Relaxed structures: P4/nmm HfSiS(001) on I-4 ZnGa2S4(100)

9 cells of HfSiS(001) on 2 of ZnGa2S4(100), with [010] along [001]; the film is strained by +0.1% and −2.0% in the plane and +1.0% along its normal. The learned potential PET-MAD placed the film on the substrate, for up to three pairs of terminations. DFT then relaxed up to 6 Å on each side of the interface, with the rest of the substrate held and the rest of the film rigid, and the same atoms of each slab alone.

The interface (28 Ga, 36 Hf, 92 S, 36 Si and 14 Zn atoms), relaxed in r2SCAN+rVV10:
206
Lattice="0 10.3367 0 -10.5575 0 0 0 0 50.4" pbc="T T F"
S -9.185 1.212 7.287
S -3.906 1.212 7.287
S -6.634 3.956 7.4
S -1.355 3.956 7.4
Ga -7.953 2.518 8.528
Ga -2.674 2.518 8.528
Zn -10.253 0.399 9.011
Zn -4.974 0.399 9.011
Ga -5.607 4.748 9.123
Ga -0.328 4.748 9.123
S -6.607 6.545 10.04
S -1.328 6.545 10.04
S -6.657 1.396 10.147
S -1.378 1.396 10.147
S -9.187 3.785 10.132
S -3.908 3.785 10.132
S -9.174 8.983 10.084
S -3.896 8.983 10.084
Ga -10.542 7.769 11.44
Ga -5.263 7.769 11.44
Ga -7.892 10.332 11.431
Ga -2.613 10.332 11.431
Zn -7.941 5.214 11.466
Zn -2.662 5.214 11.466
S -9.246 1.339 12.704
S -3.967 1.339 12.704
S -6.547 3.832 12.743
S -1.269 3.832 12.743
S -9.227 6.544 12.839
S -3.949 6.544 12.839
S -6.651 8.981 12.777
S -1.372 8.981 12.777
Zn -5.279 0 14.082
Zn 0 0 14.082
Ga -7.918 2.584 14.082
Ga -2.639 2.584 14.082
Ga -5.279 5.168 14.082
Ga 0 5.168 14.082
S -6.616 6.524 15.342
S -1.337 6.524 15.342
S -9.298 3.813 15.419
S -4.019 3.813 15.419
S -9.178 8.981 15.385
S -3.899 8.981 15.385
S -6.581 1.356 15.462
S -1.302 1.356 15.462
Ga -7.918 0 16.722
Ga -2.639 0 16.722
Zn -7.918 5.168 16.722
Zn -2.639 5.168 16.722
Ga -5.279 7.753 16.722
Ga 0 7.753 16.722
S -9.255 1.356 17.981
S -3.976 1.356 17.981
S -6.538 3.813 18.024
S -1.26 3.813 18.024
S -9.221 6.524 18.101
S -3.942 6.524 18.101
S -6.659 8.981 18.059
S -1.38 8.981 18.059
Zn -5.279 0 19.361
Zn 0 0 19.361
Ga -7.918 2.584 19.361
Ga -2.639 2.584 19.361
Ga -5.279 5.168 19.361
Ga 0 5.168 19.361
S -1.342 6.545 20.588
S -6.607 6.55 20.594
S -9.172 8.971 20.628
S -6.577 1.343 20.733
S -1.32 1.335 20.741
S -9.29 3.836 20.698
S -4.018 3.827 20.7
S -3.906 8.974 20.668
Zn -7.884 5.22 21.969
Zn -2.635 5.226 21.971
Ga -5.292 7.758 22.004
Ga -0.01 7.774 21.962
Ga -7.929 10.316 21.983
Ga -2.668 10.322 22.017
S -9.198 1.409 23.184
S -3.873 1.371 23.346
S -6.642 3.78 23.293
S -1.388 3.798 23.295
S -6.666 8.969 23.346
S -1.377 8.956 23.341
S -3.962 6.537 23.421
S -9.223 6.576 23.368
Ga -4.959 4.726 24.333
Ga -10.243 4.785 24.254
Zn -5.584 0.386 24.431
Zn -0.244 0.36 24.361
Ga -7.942 2.507 24.851
Ga -2.547 2.51 24.951
S -3.926 3.906 26.05
S -9.196 4.002 25.959
S -6.821 1.106 26.088
S -1.247 1.197 26.113
S -5.8 6.121 28.85
S -9.306 2.661 28.916
S -5.791 2.688 28.926
S -2.29 2.688 28.911
S -9.32 6.122 28.87
S -2.269 6.122 28.861
S -9.318 9.557 28.854
S -5.782 9.553 28.87
S -2.287 9.552 28.881
Hf -7.551 0.948 29.864
Hf -0.518 0.946 29.861
Hf -4.038 0.951 29.877
Hf -7.553 4.396 29.878
Hf -4.039 4.401 29.875
Hf -0.518 4.398 29.875
Hf -7.556 7.841 29.866
Hf -4.033 7.84 29.872
Hf -0.519 7.841 29.872
Si -9.315 0.947 32
Si -5.796 0.949 32.005
Si -2.276 0.949 32.003
Si -7.555 2.671 32.015
Si -4.037 2.674 32.017
Si -0.517 2.671 32.012
Si -9.315 4.396 32.007
Si -5.796 4.398 32.008
Si -2.276 4.398 32.006
Si -7.556 6.121 32.012
Si -4.036 6.12 32.014
Si -0.517 6.119 32.014
Si -9.315 7.842 32.003
Si -5.796 7.84 32.002
Si -2.276 7.84 32.006
Si -7.555 9.562 32.009
Si -4.036 9.562 32.014
Si -0.517 9.564 32.011
Hf -9.315 2.673 34.159
Hf -5.796 2.673 34.159
Hf -2.276 2.673 34.159
Hf -9.315 6.118 34.159
Hf -5.796 6.118 34.159
Hf -2.276 6.118 34.159
Hf -9.315 9.564 34.159
Hf -5.796 9.564 34.159
Hf -2.276 9.564 34.159
S -7.555 0.95 35.067
S -4.036 0.95 35.067
S -0.517 0.95 35.067
S -7.555 4.396 35.067
S -4.036 4.396 35.067
S -0.517 4.396 35.067
S -7.555 7.841 35.067
S -4.036 7.841 35.067
S -0.517 7.841 35.067
S -9.315 2.673 37.026
S -5.795 2.673 37.026
S -2.276 2.673 37.026
S -9.315 6.119 37.026
S -5.795 6.119 37.026
S -2.276 6.119 37.026
S -9.315 9.564 37.026
S -5.795 9.564 37.026
S -2.276 9.564 37.026
Hf -7.555 0.95 37.934
Hf -4.036 0.95 37.934
Hf -0.517 0.95 37.934
Hf -7.555 4.396 37.934
Hf -4.036 4.396 37.934
Hf -0.517 4.396 37.934
Hf -7.555 7.841 37.934
Hf -4.036 7.841 37.934
Hf -0.517 7.841 37.934
Si -9.317 0.952 40.064
Si -5.797 0.952 40.064
Si -2.278 0.952 40.064
Si -7.559 2.673 40.071
Si -4.04 2.673 40.071
Si -0.521 2.673 40.071
Si -9.317 4.398 40.064
Si -5.797 4.398 40.064
Si -2.278 4.398 40.064
Si -7.559 6.119 40.071
Si -4.04 6.119 40.071
Si -0.521 6.119 40.071
Si -9.317 7.843 40.064
Si -5.797 7.843 40.064
Si -2.278 7.843 40.064
Si -7.559 9.564 40.071
Si -4.04 9.564 40.071
Si -0.521 9.564 40.071
Hf -9.316 2.674 42.192
Hf -5.796 2.674 42.192
Hf -2.277 2.674 42.192
Hf -9.316 6.119 42.192
Hf -5.796 6.119 42.192
Hf -2.277 6.119 42.192
Hf -9.316 9.565 42.192
Hf -5.796 9.565 42.192
Hf -2.277 9.565 42.192
S -7.556 0.951 43.185
S -4.037 0.951 43.185
S -0.518 0.951 43.185
S -7.556 4.396 43.185
S -4.037 4.396 43.185
S -0.518 4.396 43.185
S -7.556 7.842 43.185
S -4.037 7.842 43.185
S -0.518 7.842 43.185

The strained slab of P4/nmm HfSiS(001) alone (36 Hf, 36 S and 36 Si atoms), relaxed in r2SCAN+rVV10:
108
Lattice="0 10.3367 0 -10.5575 0 0 0 0 28" pbc="T T F"
S -9.313 2.669 6.825
S -5.794 2.669 6.824
S -2.275 2.669 6.825
S -9.313 6.115 6.824
S -5.794 6.115 6.824
S -2.275 6.115 6.824
S -9.313 9.56 6.825
S -5.794 9.56 6.824
S -2.275 9.56 6.824
Hf -7.554 0.947 7.821
Hf -4.035 0.947 7.821
Hf -0.515 0.947 7.821
Hf -7.554 4.392 7.821
Hf -4.034 4.392 7.821
Hf -0.515 4.392 7.821
Hf -7.554 7.838 7.821
Hf -4.035 7.838 7.821
Hf -0.515 7.838 7.821
Si -9.313 0.947 9.956
Si -5.794 0.947 9.956
Si -2.275 0.947 9.956
Si -7.554 2.669 9.965
Si -4.035 2.669 9.965
Si -0.515 2.669 9.965
Si -9.313 4.392 9.956
Si -5.794 4.392 9.956
Si -2.275 4.392 9.956
Si -7.554 6.115 9.965
Si -4.035 6.115 9.965
Si -0.515 6.115 9.965
Si -9.313 7.838 9.956
Si -5.794 7.838 9.956
Si -2.275 7.838 9.956
Si -7.554 9.56 9.965
Si -4.035 9.56 9.965
Si -0.515 9.56 9.965
Hf -9.313 2.669 12.111
Hf -5.794 2.669 12.111
Hf -2.275 2.669 12.111
Hf -9.313 6.115 12.111
Hf -5.794 6.115 12.111
Hf -2.275 6.115 12.111
Hf -9.313 9.56 12.111
Hf -5.794 9.56 12.111
Hf -2.275 9.56 12.111
S -7.554 0.946 13.019
S -4.035 0.946 13.019
S -0.515 0.946 13.019
S -7.554 4.392 13.019
S -4.035 4.392 13.019
S -0.515 4.392 13.019
S -7.554 7.838 13.019
S -4.035 7.838 13.019
S -0.515 7.838 13.019
S -9.313 2.669 14.978
S -5.794 2.669 14.978
S -2.275 2.669 14.978
S -9.313 6.115 14.978
S -5.794 6.115 14.978
S -2.275 6.115 14.978
S -9.313 9.56 14.978
S -5.794 9.56 14.978
S -2.275 9.56 14.978
Hf -7.553 0.947 15.886
Hf -4.034 0.947 15.886
Hf -0.515 0.947 15.886
Hf -7.553 4.392 15.886
Hf -4.034 4.392 15.886
Hf -0.515 4.392 15.886
Hf -7.553 7.838 15.886
Hf -4.034 7.838 15.886
Hf -0.515 7.838 15.886
Si -9.315 0.948 18.015
Si -5.796 0.948 18.015
Si -2.277 0.948 18.015
Si -7.557 2.67 18.023
Si -4.038 2.67 18.023
Si -0.519 2.67 18.023
Si -9.315 4.394 18.015
Si -5.796 4.394 18.015
Si -2.276 4.394 18.015
Si -7.557 6.115 18.023
Si -4.038 6.115 18.023
Si -0.519 6.115 18.023
Si -9.315 7.84 18.015
Si -5.796 7.84 18.015
Si -2.276 7.84 18.015
Si -7.557 9.561 18.023
Si -4.038 9.561 18.023
Si -0.519 9.561 18.023
Hf -9.314 2.67 20.143
Hf -5.795 2.67 20.143
Hf -2.276 2.67 20.143
Hf -9.314 6.115 20.143
Hf -5.795 6.115 20.143
Hf -2.276 6.115 20.143
Hf -9.314 9.561 20.143
Hf -5.795 9.561 20.143
Hf -2.276 9.561 20.143
S -7.555 0.947 21.136
S -4.036 0.947 21.136
S -0.516 0.947 21.136
S -7.555 4.392 21.136
S -4.036 4.392 21.136
S -0.516 4.392 21.136
S -7.555 7.838 21.136
S -4.036 7.838 21.136
S -0.516 7.838 21.136
